Relaxed structures from a DFT study of these cases:
- an O vacancy with added N near the interface of amorphous Al2O3 on amorphous SiO2
- an O vacancy near the interface of amorphous Al2O3 on amorphous SiO2

They can include metastable forms and reference structures, such as a clean host or a free molecule. Learned potentials proposed many of the starting structures, and made any amorphous part.

A periodic cell (Al52NO147Si35, charge +3), relaxed in r2SCAN:
235
Lattice="11 0 0 0 11 0 0 0 24.3453" pbc="T T T"
Al 2.419 8.359 0.029
Al 5.335 0.988 0.13
Al 2.495 2.909 0.122
O 2.867 6.34 0.173
Si 7.115 7.402 0.222
O 4.219 8.675 0.343
O 1.05 1.935 0.36
Si 8.879 5.136 0.396
O 4.062 2.158 0.505
Al 5.984 4.806 0.566
O 2.413 10.257 0.576
Al 0.929 0.186 0.726
Al 10.519 2.792 0.803
O 9.405 1.545 1.128
O 7.638 4.331 1.136
O 6.062 6.531 1.167
Al 9.834 7.753 1.219
O 8.08 8.299 1.226
O 9.536 6.024 1.628
Al 3.857 9.964 1.609
O 5.125 0.185 1.738
O 1.87 7.969 1.682
O 2.618 3.711 1.762
Al 2.379 6.283 1.915
O 5.42 4.106 2.07
Al 4.153 2.945 2.17
O 10.893 3.529 2.373
Al 8.478 1.252 2.524
O 0.631 10.835 2.469
O 10.521 8.51 2.588
Al 7.391 9.082 2.798
O 7.477 10.826 2.77
O 1.149 5.519 2.927
Al 5.419 6.768 2.901
O 5.775 8.462 2.936
Al 1.268 9.159 2.862
Al 7.095 4.098 2.981
Al 10.308 5.137 2.968
O 7.079 2.265 3.109
Al 1.497 3.672 3.192
O 3.672 6.408 3.183
O 3.062 9.842 3.174
Al 5.907 0.855 3.258
O 4.397 1.991 3.628
O 8.743 4.379 3.689
Al 0.314 0.842 3.872
O 9.608 1.367 3.893
O 1.622 1.993 3.898
O 6.355 5.6 3.933
O 8.375 8.364 4.05
O 10.136 6.261 4.313
Al 10.188 8.002 4.314
O 2.732 4.061 4.442
O 0.976 8.527 4.515
Al 3.848 10.273 4.674
O 5.528 10.835 4.691
Al 3.03 5.742 4.787
Al 3.141 2.325 4.982
Al 9.373 2.427 5.29
O 10.835 3.393 5.359
Al 9.103 5.202 5.353
O 0.233 10.879 5.411
O 2.977 0.526 5.59
O 3.566 8.815 5.646
O 4.396 5.675 5.839
Al 6.201 5.936 5.775
Al 7.851 8.217 5.754
O 7.979 6.398 6.009
Al 1.881 8.316 5.975
O 7.958 10.05 6.032
O 8.36 3.662 6.06
O 1.994 6.572 6.13
O 6.08 7.736 6.13
Al 6.495 0.038 6.214
O 9.81 8.352 6.166
Al 9.665 10.436 6.339
Al 1.575 0.129 6.562
O 9.464 1.27 6.606
O 6.545 1.674 6.629
O 3.491 2.948 6.691
O 10.278 5.499 6.721
Al 4.751 8.56 6.915
Al 10.958 3.937 7.006
O 6.09 4.593 7.061
Al 7.11 3.173 7.176
Al 4.325 4.52 7.29
O 5.703 9.983 7.325
O 1.672 9.51 7.352
Al 9.828 6.961 7.603
O 1.219 1.452 7.662
O 1.517 4.221 7.694
Al 1.829 5.939 7.852
O 10.095 10.554 8.077
Al 10.451 1.337 8.158
Al 2.479 2.783 8.267
O 10.099 3.094 8.373
O 3.524 5.833 8.366
O 0.462 6.984 8.442
O 4.009 8.767 8.532
O 8.821 8.161 8.579
O 8.729 5.713 8.744
O 7.36 3.28 8.987
O 4.205 3.55 8.991
Al 2.438 9.392 9.009
Al 5.767 9.582 9.058
Al 9.055 9.769 9.233
Al 8.963 4.069 9.358
Al 7.764 7.021 9.412
O 7.416 10.329 9.543
O 6.215 7.881 9.614
O 5.094 0.078 9.767
Al 5.799 3.613 9.847
O 1.79 2.663 9.941
O 2.447 10.866 9.973
Al 3.679 5.309 10.167
O 1.685 5.447 10.169
Al 0.649 6.92 10.229
O 10.759 0.776 10.281
O 1.901 8.207 10.28
O 5.569 5.246 10.415
Al 6.628 0.627 10.631
N 10.227 10.16 10.679
Al 1.617 1.185 10.898
O 9.751 4.128 10.921
O 5.918 2.4 11.144
O 7.752 6.7 11.135
O 3.976 6.844 11.142
O 10.246 7.374 11.114
O 8.224 1.169 11.189
Al 5.836 6.929 11.223
Al 4.025 10.803 11.152
Al 1.426 3.938 11.255
Si 9.586 0.474 11.539
Si 2.903 7.969 11.616
O 3.238 4.117 11.665
O 3.663 9.3 11.906
O 5.733 10.938 12.035
O 3.055 0.955 12.105
Si 9.018 7.111 12.12
O 0.857 2.331 12.213
O 7.582 3.991 12.31
Si 9.157 4.33 12.43
Si 6.399 2.989 12.649
O 0.832 4.955 12.581
O 1.905 7.364 12.714
O 6.012 7.777 12.77
O 10.108 0.694 13.02
O 9.263 5.819 13.038
O 8.547 8.364 13.029
O 5.252 3.917 13.306
Si 3.645 4.032 13.266
Si 10.798 2.111 13.475
O 9.747 3.3 13.496
Si 6.026 0.274 13.595
O 6.771 1.728 13.597
Si 1.578 5.993 13.552
Si 3.189 1.105 13.751
Si 7.068 8.45 13.782
O 3.067 2.698 14.002
O 3.006 5.321 14.011
O 6.865 10.039 14.158
O 4.582 0.493 14.279
O 2.038 0.234 14.455
O 0.62 6.426 14.747
O 0.233 1.917 15.001
O 7.1 7.728 15.229
Si 1.055 0.687 15.668
Si 10.954 6.548 16.198
O 0.153 10.468 16.169
O 9.77 5.463 16.433
O 10.334 8.031 16.426
Si 6.872 7.854 16.822
O 1.911 1.262 16.885
O 5.388 7.321 17.193
O 1.123 6.292 17.27
O 7.088 9.427 17.284
Si 10.664 9.377 17.259
O 8.143 1.185 17.614
O 7.774 6.737 17.572
O 1.736 3.742 17.651
Si 8.819 5.521 17.75
O 3.2 8.337 17.903
O 8.177 4.016 17.953
O 9.42 9.96 18.092
Si 7.946 10.586 18.086
Si 1.909 2.233 18.158
Si 1.869 5.244 18.224
O 3.423 5.705 18.235
Si 4.221 7.122 18.266
O 0.724 9.029 18.412
Si 7.999 2.524 18.588
O 3.317 2.034 18.934
O 9.729 6.048 18.994
Si 2.208 9.014 18.982
O 0.757 1.752 19.227
O 6.517 2.282 19.243
O 2.642 10.521 19.268
O 7.264 10.757 19.56
O 1.128 5.236 19.68
O 4.721 7.276 19.818
O 9.043 2.44 19.855
Si 3.332 0.787 19.969
Si 6.324 0.941 20.161
O 4.83 0.391 20.289
Si 10.692 5.734 20.258
O 2.329 8.111 20.327
Si 0.793 1.388 20.818
Si 3.668 7.518 21.035
O 9.767 4.695 21.079
O 2.363 1.19 21.233
Si 9.575 3.129 21.232
O 10.928 0.1 21.263
O 10.996 6.838 21.366
O 0.049 2.571 21.633
O 6.638 1.369 21.665
O 3.362 6.193 21.895
O 4.282 8.628 22.037
O 9.905 8.969 22.124
O 8.543 2.854 22.447
Si 10.091 10.515 22.533
Si 0.009 7.864 22.593
O 8.666 0.233 22.752
Si 7.707 1.522 22.849
O 1.509 8.369 22.918
O 2.465 4.068 23.231
Si 3.418 5.356 23.272
Si 5.063 9.139 23.323
O 5.149 10.711 23.358
O 6.474 8.347 23.468
O 4.942 4.893 23.587
O 7.993 6.212 23.862
O 10.838 10.517 23.95
O 10.477 7.361 24.035
O 6.868 1.735 24.207
O 9.996 4.163 24.194

A periodic cell (Al52NO147Si35, charge +4, net moment 1 μB), relaxed in r2SCAN:
235
Lattice="11 0 0 0 11 0 0 0 24.3453" pbc="T T T"
Al 2.425 8.367 0.037
Al 5.337 1.01 0.133
Al 2.489 2.92 0.131
O 2.881 6.345 0.177
Si 7.099 7.414 0.234
O 1.039 1.949 0.366
Si 8.87 5.15 0.389
O 4.216 8.7 0.358
O 4.051 2.164 0.516
Al 5.983 4.811 0.567
O 2.386 10.264 0.589
Al 0.906 0.202 0.746
Al 10.512 2.805 0.806
O 7.639 4.349 1.147
O 9.423 1.556 1.201
O 6.049 6.537 1.176
Al 9.817 7.793 1.2
O 8.061 8.306 1.246
O 9.556 6.054 1.596
Al 3.848 10.004 1.604
O 5.132 0.207 1.746
O 1.855 7.964 1.681
O 2.614 3.721 1.776
Al 2.389 6.285 1.91
O 5.42 4.111 2.075
Al 4.152 2.949 2.177
O 10.885 3.539 2.389
O 0.618 10.854 2.491
Al 8.49 1.254 2.592
O 10.505 8.527 2.578
Al 7.391 9.087 2.831
Al 1.266 9.178 2.844
O 7.481 10.831 2.798
Al 10.314 5.168 2.934
O 1.137 5.518 2.908
Al 5.426 6.769 2.911
Al 7.088 4.103 2.981
O 5.785 8.455 2.979
O 7.091 2.28 3.131
Al 1.501 3.666 3.209
O 3.676 6.408 3.184
O 3.064 9.861 3.171
Al 5.914 0.869 3.27
O 4.407 2.007 3.644
O 8.747 4.445 3.663
Al 0.321 0.844 3.914
O 1.636 1.993 3.908
O 9.598 1.335 3.98
O 6.358 5.596 3.953
O 8.379 8.372 4.092
O 10.149 6.261 4.311
Al 10.189 8.023 4.308
O 2.728 4.077 4.46
O 0.967 8.546 4.489
Al 3.863 10.282 4.672
O 5.546 10.833 4.692
Al 3.065 5.751 4.784
Al 3.152 2.337 4.998
Al 9.398 2.303 5.446
O 10.838 3.293 5.426
Al 9.143 5.142 5.361
O 0.252 10.879 5.46
O 2.998 0.535 5.603
O 3.565 8.802 5.616
Al 6.229 5.927 5.786
Al 7.885 8.206 5.808
O 4.4 5.716 5.881
Al 1.873 8.344 5.94
O 8.364 3.612 6.046
O 8.04 6.369 6.042
O 1.979 6.592 6.069
O 7.985 10.023 6.139
Al 6.504 0.019 6.228
O 6.119 7.711 6.173
O 9.855 8.341 6.175
Al 9.722 10.373 6.44
Al 1.604 0.147 6.584
O 6.569 1.652 6.635
O 3.505 2.966 6.714
O 10.329 5.443 6.715
O 9.505 1.181 6.778
Al 4.74 8.525 6.885
Al 10.966 3.868 7.054
O 6.097 4.593 7.069
Al 7.106 3.157 7.172
Al 4.324 4.539 7.304
O 1.674 9.504 7.345
O 5.626 9.981 7.287
Al 9.759 6.867 7.575
O 1.252 1.433 7.725
O 1.511 4.221 7.745
Al 1.776 5.949 7.727
O 10.112 10.431 8.232
Al 10.502 1.271 8.35
Al 2.502 2.784 8.264
O 10.118 3.062 8.416
O 3.423 5.853 8.396
O 0.428 6.937 8.443
O 8.658 8.07 8.44
O 3.983 8.743 8.517
O 8.716 5.663 8.754
O 7.364 3.271 8.981
O 4.238 3.627 9.017
Al 2.422 9.382 9.002
Al 5.651 9.597 9.026
Al 8.831 9.656 9.114
Al 8.979 4.025 9.373
Al 7.664 6.938 9.372
O 7.285 10.376 9.409
O 6.174 7.907 9.63
O 5.026 0.142 9.718
Al 5.839 3.649 9.847
O 1.897 2.686 9.958
O 2.409 10.844 9.98
Al 3.736 5.302 10.161
Al 0.62 6.931 10.207
O 10.827 0.963 10.258
O 1.644 5.451 10.328
O 1.883 8.2 10.3
O 5.627 5.296 10.394
Al 6.599 0.678 10.542
Al 1.602 1.2 10.864
O 8.26 1.229 10.933
O 9.774 4.141 10.928
N 9.382 9.873 10.895
O 5.922 2.432 11.139
O 7.764 6.747 11.114
O 10.279 7.425 11.142
Al 4.016 10.841 11.127
O 3.97 6.825 11.155
Al 5.838 6.979 11.242
Si 9.636 0.551 11.329
Al 1.501 3.872 11.28
Si 2.933 7.989 11.606
O 3.29 4.129 11.692
O 3.736 9.303 11.826
O 5.773 10.955 11.97
O 3.044 0.966 12.092
Si 9.016 7.146 12.109
O 0.92 2.4 12.247
O 7.603 3.993 12.307
Si 9.167 4.351 12.423
O 0.908 5.128 12.471
Si 6.425 2.986 12.648
O 10.109 0.742 12.838
O 2.002 7.474 12.814
O 6.005 7.769 12.798
O 9.288 5.843 13.009
O 8.549 8.356 13.066
O 5.294 3.906 13.344
Si 3.693 4.027 13.292
Si 10.794 2.103 13.435
Si 6.058 0.269 13.541
O 6.84 1.707 13.544
O 9.828 3.365 13.493
Si 1.674 6.094 13.591
Si 3.203 1.111 13.737
Si 7.063 8.444 13.803
O 3.083 2.704 14.011
O 3.038 5.322 14.026
O 6.86 10.036 14.143
O 4.616 0.517 14.217
O 2.067 0.226 14.441
O 0.614 6.365 14.731
O 0.174 1.82 14.956
O 7.1 7.726 15.243
Si 1.057 0.647 15.646
Si 10.951 6.516 16.201
O 0.204 10.401 16.155
O 9.771 5.431 16.423
O 10.338 7.999 16.409
O 1.891 1.275 16.848
Si 6.88 7.851 16.838
O 1.143 6.274 17.245
O 5.399 7.31 17.205
Si 10.674 9.339 17.254
O 7.092 9.421 17.293
O 8.156 1.173 17.602
O 1.743 3.741 17.64
O 7.787 6.727 17.57
Si 8.811 5.495 17.738
O 8.158 4.001 17.926
O 3.202 8.317 17.902
Si 1.91 2.229 18.132
O 9.438 9.953 18.071
Si 7.962 10.579 18.084
Si 1.886 5.238 18.219
O 3.438 5.695 18.238
Si 4.233 7.114 18.277
O 0.716 8.971 18.418
Si 7.989 2.511 18.569
O 3.318 2.016 18.902
O 9.729 6.006 18.984
Si 2.207 8.996 18.974
O 0.754 1.753 19.204
O 6.51 2.264 19.219
O 2.616 10.516 19.228
O 7.292 10.755 19.564
O 1.143 5.244 19.673
O 9.044 2.457 19.835
O 4.726 7.279 19.828
Si 3.338 0.764 19.93
Si 6.324 0.929 20.145
O 4.832 0.357 20.247
Si 10.704 5.733 20.243
O 2.337 8.121 20.336
Si 0.81 1.398 20.79
Si 3.675 7.523 21.044
O 9.81 4.692 21.101
O 2.369 1.169 21.202
Si 9.569 3.129 21.215
O 10.889 0.156 21.283
O 10.984 6.872 21.323
O 0.057 2.573 21.616
O 6.614 1.367 21.65
O 3.366 6.193 21.896
O 4.28 8.633 22.052
O 9.941 9.017 22.072
O 8.557 2.84 22.437
Si 0.024 7.884 22.556
Si 10.071 10.554 22.563
O 8.634 0.233 22.77
Si 7.679 1.533 22.828
O 1.52 8.335 22.926
O 2.457 4.077 23.239
Si 3.422 5.358 23.272
Si 5.059 9.157 23.332
O 5.134 10.73 23.369
O 6.471 8.368 23.483
O 4.943 4.887 23.588
O 7.972 6.222 23.866
O 10.404 7.432 23.98
O 10.82 10.527 23.968
O 6.86 1.77 24.195
O 9.991 4.173 24.202

A periodic cell (Al52NO147Si35, charge +4, net moment 1 μB), relaxed in r2SCAN:
235
Lattice="11 0 0 0 11 0 0 0 24.3453" pbc="T T T"
Al 2.418 8.331 0.043
Al 5.365 0.962 0.132
Al 2.489 2.858 0.128
O 2.875 6.306 0.165
Si 7.103 7.339 0.252
O 1.038 1.892 0.402
Si 8.872 5.073 0.399
O 4.212 8.666 0.367
O 4.046 2.084 0.506
Al 5.977 4.734 0.56
O 2.376 10.225 0.624
Al 0.89 0.15 0.813
Al 10.505 2.722 0.853
O 7.639 4.286 1.16
O 6.038 6.464 1.177
Al 9.826 7.729 1.217
O 9.445 1.465 1.296
O 8.064 8.224 1.275
O 9.58 5.982 1.591
Al 3.845 9.965 1.617
O 1.855 7.911 1.685
O 5.149 0.154 1.756
O 2.628 3.642 1.782
Al 2.39 6.231 1.901
O 5.422 4.017 2.064
Al 4.16 2.849 2.173
O 10.88 3.463 2.434
O 10.528 8.419 2.617
O 0.609 10.767 2.557
Al 8.503 1.158 2.68
O 7.481 10.737 2.849
Al 10.331 5.103 2.935
O 1.15 5.449 2.901
Al 5.411 6.684 2.911
Al 7.407 8.988 2.872
Al 1.28 9.097 2.885
Al 7.089 4.015 2.97
O 5.802 8.359 3.026
O 7.093 2.198 3.15
Al 1.514 3.571 3.2
O 3.66 6.329 3.182
O 3.09 9.769 3.197
Al 5.92 0.784 3.305
O 4.415 1.929 3.657
O 8.752 4.374 3.669
O 1.652 1.89 3.887
O 6.39 5.519 3.919
Al 0.31 0.764 3.992
O 9.57 1.208 4.092
O 8.409 8.254 4.114
O 10.173 6.145 4.346
Al 10.223 7.913 4.346
O 2.672 3.991 4.497
O 1.01 8.444 4.534
Al 3.881 10.177 4.704
O 5.561 10.732 4.739
Al 2.999 5.677 4.793
Al 3.152 2.249 5.001
Al 9.139 5.016 5.378
O 0.24 10.775 5.536
O 3.003 0.441 5.609
Al 9.41 2.071 5.632
O 10.895 2.976 5.563
O 4.427 5.604 5.748
Al 6.232 5.85 5.742
O 3.624 8.722 5.698
Al 7.912 8.094 5.826
O 8.043 6.257 6.027
Al 1.921 8.235 5.996
O 8.409 3.469 6.072
O 8.046 9.894 6.14
O 1.978 6.499 6.174
O 6.144 7.614 6.242
O 9.883 8.194 6.226
Al 6.576 10.883 6.242
Al 1.623 0.053 6.605
O 6.66 1.525 6.596
Al 9.768 10.143 6.615
O 3.594 2.855 6.708
O 10.322 5.291 6.73
O 9.497 0.942 6.994
O 6.104 4.508 7.001
Al 4.793 8.454 6.986
Al 7.078 3.065 7.13
Al 0.043 3.76 7.079
Al 4.331 4.507 7.212
O 1.727 9.418 7.376
O 5.79 9.878 7.421
O 1.623 4.148 7.641
Al 9.754 6.706 7.601
O 1.312 1.342 7.757
Al 1.843 5.873 7.943
Al 2.555 2.726 8.239
O 3.641 5.94 8.226
Al 10.591 1.154 8.413
O 10.39 10.159 8.374
O 10.17 2.977 8.455
O 8.712 7.988 8.498
O 0.34 6.861 8.575
O 3.984 8.815 8.589
O 8.608 5.567 8.703
O 7.314 3.197 8.936
O 4.246 3.672 9.002
Al 2.404 9.39 9.058
Al 5.578 9.573 9.136
Al 8.946 3.933 9.32
Al 7.58 6.876 9.304
Al 9.731 8.981 9.502
O 6.17 7.953 9.616
O 5.219 0.221 9.744
Al 5.851 3.729 9.796
O 1.913 2.688 9.927
O 1.876 5.399 9.866
Al 3.79 5.378 9.995
O 2.442 10.907 9.984
O 7.496 10.363 10.198
O 10.8 0.922 10.268
O 5.722 5.408 10.263
Al 0.709 6.729 10.389
O 1.876 8.167 10.351
N 8.764 10.19 10.586
Al 6.58 0.964 10.736
Al 1.568 1.268 10.895
O 8.219 1.663 10.922
O 9.688 4.246 10.876
O 10.21 7.776 10.89
Al 1.547 4.037 11.12
O 7.772 6.849 11.062
Al 4.029 10.967 11.098
Si 9.466 0.733 11.225
O 5.871 2.662 11.22
O 3.995 6.808 11.154
Al 5.849 7.051 11.233
O 3.948 9.31 11.522
Si 3.028 8.044 11.586
O 3.26 4.195 11.658
O 0.92 5.674 12.015
Si 9.001 7.338 12.011
O 5.646 0.233 12.071
O 2.966 0.947 12.142
O 0.872 2.571 12.178
O 7.543 4.246 12.448
Si 9.133 4.507 12.377
O 10.014 0.86 12.725
Si 6.354 3.228 12.741
O 9.411 6.034 12.835
O 6.026 7.897 12.756
O 2.196 7.734 12.926
O 8.551 8.521 12.995
Si 10.729 2.218 13.346
Si 3.573 4.112 13.269
O 9.812 3.52 13.438
O 5.184 4.126 13.395
Si 1.564 6.307 13.425
Si 5.992 0.457 13.642
O 6.738 1.922 13.629
Si 3.147 1.159 13.788
Si 7.068 8.597 13.762
O 2.759 5.337 13.941
O 3.046 2.757 13.99
O 6.858 10.197 14.095
O 4.553 0.597 14.345
O 2.005 0.276 14.476
O 0.47 6.554 14.549
O 0.086 1.863 14.858
O 7.104 7.857 15.186
Si 0.942 0.716 15.627
Si 10.912 6.6 16.074
O 0.099 10.466 16.139
O 9.757 5.49 16.337
O 10.283 8.058 16.393
O 1.734 1.364 16.843
Si 6.881 7.928 16.791
O 1.158 6.317 17.043
O 5.398 7.41 17.168
Si 10.647 9.379 17.256
O 7.117 9.49 17.25
O 7.769 6.765 17.479
O 8.172 1.217 17.582
O 1.714 3.817 17.619
Si 8.805 5.545 17.662
O 8.168 4.043 17.872
O 3.242 8.446 17.934
Si 1.847 2.308 18.128
Si 1.87 5.343 18.104
O 3.422 5.795 18.123
O 9.44 9.983 18.124
Si 7.972 10.63 18.076
Si 4.235 7.197 18.245
O 0.731 8.982 18.371
Si 7.989 2.561 18.539
O 3.281 2.049 18.832
O 9.702 6.072 18.916
Si 2.195 9.053 18.999
O 0.726 1.866 19.246
O 6.51 2.316 19.192
O 2.514 10.584 19.313
O 7.269 10.8 19.536
O 1.139 5.423 19.563
O 9.037 2.511 19.808
O 4.713 7.265 19.811
Si 3.307 0.844 19.915
Si 6.304 0.978 20.109
O 4.805 0.417 20.183
Si 10.692 5.827 20.171
O 2.339 8.142 20.339
Si 0.815 1.482 20.826
O 9.845 4.744 21.025
Si 3.665 7.498 21.035
O 2.393 1.324 21.203
Si 9.54 3.196 21.189
O 10.985 0.183 21.337
O 10.933 6.95 21.28
O 6.591 1.366 21.628
O 10.994 2.608 21.658
O 3.349 6.16 21.882
O 4.287 8.581 22.066
O 9.923 9.074 22.092
O 8.459 2.966 22.37
Si 10.99 7.914 22.555
Si 10.1 10.608 22.584
O 8.702 0.376 22.742
Si 7.661 1.609 22.786
O 1.496 8.325 22.94
O 2.455 4.031 23.247
Si 3.415 5.318 23.259
Si 5.074 9.101 23.344
O 5.186 10.672 23.376
O 6.477 8.297 23.503
O 4.936 4.846 23.58
O 7.977 6.149 23.879
O 10.372 7.425 23.969
O 10.798 10.514 24.015
O 6.844 1.8 24.163
O 9.982 4.074 24.229

A periodic cell (Al52NO147Si35, charge +2, net moment 1 μB), relaxed in r2SCAN:
235
Lattice="11 0 0 0 11 0 0 0 24.3453" pbc="T T T"
Al 5.417 1.041 0.037
Al 2.481 2.831 0.054
Si 7.001 7.437 0.246
O 3.81 8.987 0.213
O 0.914 2.03 0.278
O 3.05 6.116 0.33
O 4.13 2.18 0.404
Si 8.775 5.193 0.376
Al 5.89 4.819 0.593
O 2.216 10.771 0.808
Al 10.475 2.882 0.852
Al 0.51 0.474 1.113
O 7.561 4.379 1.145
Al 9.821 7.794 1.136
O 5.982 6.541 1.202
O 8.04 8.309 1.201
O 9.732 1.385 1.405
O 1.72 8.22 1.539
O 9.475 6.067 1.597
Al 3.707 10.203 1.565
O 5.136 0.242 1.682
O 2.598 3.481 1.738
Al 2.35 6.563 1.825
Al 4.163 2.843 2.115
O 5.368 4.082 2.102
O 10.868 3.573 2.439
Al 8.525 1.16 2.642
O 10.44 8.54 2.568
O 1.195 5.588 2.766
Al 7.418 9.014 2.82
O 7.467 10.76 2.767
O 0.487 10.977 2.837
Al 7.073 4.068 2.945
Al 10.334 5.211 2.881
Al 5.379 6.798 2.911
Al 1.172 9.316 2.891
O 7.077 2.22 2.983
O 5.797 8.459 3.005
Al 1.549 3.733 3.101
Al 5.926 0.821 3.209
O 3.62 6.575 3.179
O 3.041 9.903 3.163
O 4.385 1.946 3.642
O 8.678 4.359 3.692
O 6.3 5.602 3.948
O 1.587 2.095 3.963
O 8.355 8.197 4.059
O 9.336 1.153 4.184
Al 0.151 1.099 4.293
O 10.193 6.194 4.308
Al 10.197 7.943 4.275
O 2.766 4.114 4.418
O 0.966 8.536 4.47
Al 3.841 10.32 4.637
Al 3.043 5.797 4.7
O 5.544 10.826 4.693
Al 3.088 2.354 4.963
Al 9.129 5.081 5.247
O 2.963 0.533 5.615
O 3.607 8.815 5.586
O 0.172 10.775 5.613
O 10.75 2.45 5.703
Al 6.152 5.882 5.731
Al 9.008 1.856 5.768
Al 7.943 8.082 5.782
O 4.338 5.787 5.886
O 1.875 6.534 5.925
Al 1.911 8.28 5.883
O 8.07 6.223 6.14
O 9.84 8.213 6.146
O 8.027 9.869 6.061
Al 6.643 10.931 6.101
O 7.084 1.622 6.201
O 6.172 7.66 6.173
O 8.624 3.569 6.317
Al 1.589 0.039 6.58
O 10.434 5.243 6.601
Al 9.756 10.05 6.597
O 3.409 2.941 6.795
Al 4.827 8.573 6.803
O 5.993 4.455 6.904
O 9.339 0.755 7.148
Al 7.109 3.143 7.115
Al 10.605 3.53 7.052
Al 4.177 4.574 7.283
O 1.745 9.4 7.312
O 5.789 10.019 7.319
Al 1.363 5.723 7.44
Al 9.54 6.443 7.563
O 1.206 3.986 7.658
O 1.239 1.166 7.865
Al 2.21 2.67 8.197
O 3.029 5.737 8.219
O 0.202 6.807 8.38
O 8.575 7.707 8.422
O 4.055 8.788 8.438
O 10.329 9.98 8.406
Al 10.512 0.941 8.472
O 10.067 2.729 8.575
O 8.694 5.267 8.82
O 7.189 3.051 8.881
Al 2.486 9.389 8.94
Al 5.641 9.496 9.012
O 4.295 3.901 9.098
Al 7.528 6.545 9.378
Al 9.494 8.831 9.382
Al 8.945 3.598 9.617
O 6.201 7.935 9.571
O 5.42 0.068 9.782
Al 5.887 3.832 9.792
O 2.587 10.866 9.946
O 1.859 2.672 9.974
Al 3.297 5.215 9.985
O 6.209 5.494 10.135
Al 0.628 6.888 10.076
O 1.927 8.136 10.124
O 8.096 9.697 10.123
O 10.83 0.704 10.336
O 1.502 5.411 10.312
Al 6.639 1.035 10.755
O 8.499 2.091 10.765
O 10.23 7.851 10.81
N 8.143 10.829 10.787
Al 1.638 1.177 10.9
O 4.028 6.666 10.939
O 10.005 4.209 10.997
O 7.876 6.937 11.074
Al 5.874 7.077 11.143
Al 4.108 10.824 11.121
O 6.005 2.718 11.203
Si 9.481 0.893 11.25
Al 1.283 3.926 11.357
Si 2.992 7.857 11.418
O 3.215 4.157 11.639
O 3.871 9.161 11.554
Si 9.077 7.385 12.018
O 5.652 0.274 12.075
O 3.046 0.872 12.137
O 0.836 2.291 12.244
O 7.738 4.285 12.427
Si 9.369 4.534 12.472
O 1.98 7.354 12.558
Si 6.525 3.28 12.716
O 6.039 7.928 12.663
O 9.817 0.877 12.811
O 0.908 4.892 12.794
O 9.588 6.105 12.831
O 8.591 8.545 13.011
Si 3.674 4.152 13.217
O 5.301 4.135 13.298
O 6.88 1.919 13.549
Si 10.696 2.126 13.452
Si 6.055 0.488 13.635
O 9.816 3.455 13.57
Si 1.655 6.067 13.572
Si 7.07 8.584 13.715
Si 3.216 1.196 13.77
O 3.115 2.798 13.931
O 3.119 5.459 13.994
O 6.86 10.183 14.073
O 4.641 0.7 14.364
O 2.102 0.314 14.503
O 0.75 6.66 14.739
O 0.099 1.774 14.944
O 7.033 7.76 15.09
Si 1.038 0.678 15.684
O 0.199 10.407 16.136
Si 0.055 6.584 16.2
O 9.879 5.464 16.308
O 10.414 8.023 16.559
Si 6.91 7.841 16.716
O 1.819 1.327 16.901
O 7.233 9.419 17.042
O 1.227 6.239 17.224
O 5.449 7.358 17.205
Si 10.737 9.405 17.33
O 7.839 6.691 17.358
O 8.19 1.19 17.538
Si 8.879 5.487 17.609
O 1.764 3.725 17.826
O 8.21 3.99 17.792
O 3.278 8.398 17.938
Si 7.974 10.575 17.946
O 9.468 10 18.11
O 3.489 5.726 18.231
Si 1.94 2.19 18.253
Si 1.938 5.265 18.282
Si 4.279 7.159 18.288
Si 8.121 2.527 18.533
O 0.849 9.223 18.462
O 3.403 1.956 18.896
O 9.761 6.001 18.869
Si 2.319 9.053 19.063
O 0.873 1.605 19.347
O 7.079 10.633 19.285
O 6.754 2.264 19.389
O 2.884 10.473 19.537
O 9.295 2.542 19.668
O 1.165 5.379 19.71
O 4.756 7.254 19.848
Si 3.473 0.859 20.094
Si 6.51 0.854 20.181
Si 10.677 5.822 20.197
O 2.331 8.015 20.303
O 4.972 0.682 20.549
Si 0.932 1.415 20.977
Si 9.639 3.194 21.126
O 9.844 4.766 21.073
Si 3.676 7.497 21.057
O 10.81 7.064 21.191
O 2.526 1.382 21.328
O 0.314 0.072 21.629
O 7.252 0.723 21.587
O 0.061 2.597 21.629
O 4.257 8.719 21.936
O 3.394 6.22 21.98
O 8.449 2.923 22.187
O 9.809 9.126 22.288
Si 10.901 7.918 22.539
Si 7.925 1.519 22.795
O 1.405 8.449 22.841
Si 10.324 10.55 22.803
O 9.212 0.629 23.192
O 2.505 4.024 23.19
Si 3.465 5.31 23.322
Si 4.861 9.238 23.303
O 5.099 10.799 23.277
O 5.018 4.824 23.506
O 6.227 8.4 23.616
O 7.876 6.263 23.854
O 10.415 7.281 23.955
O 6.958 1.748 24.064
O 9.825 4.134 24.205
Al 1.87 9.168 24.328
O 0.037 10.218 24.273
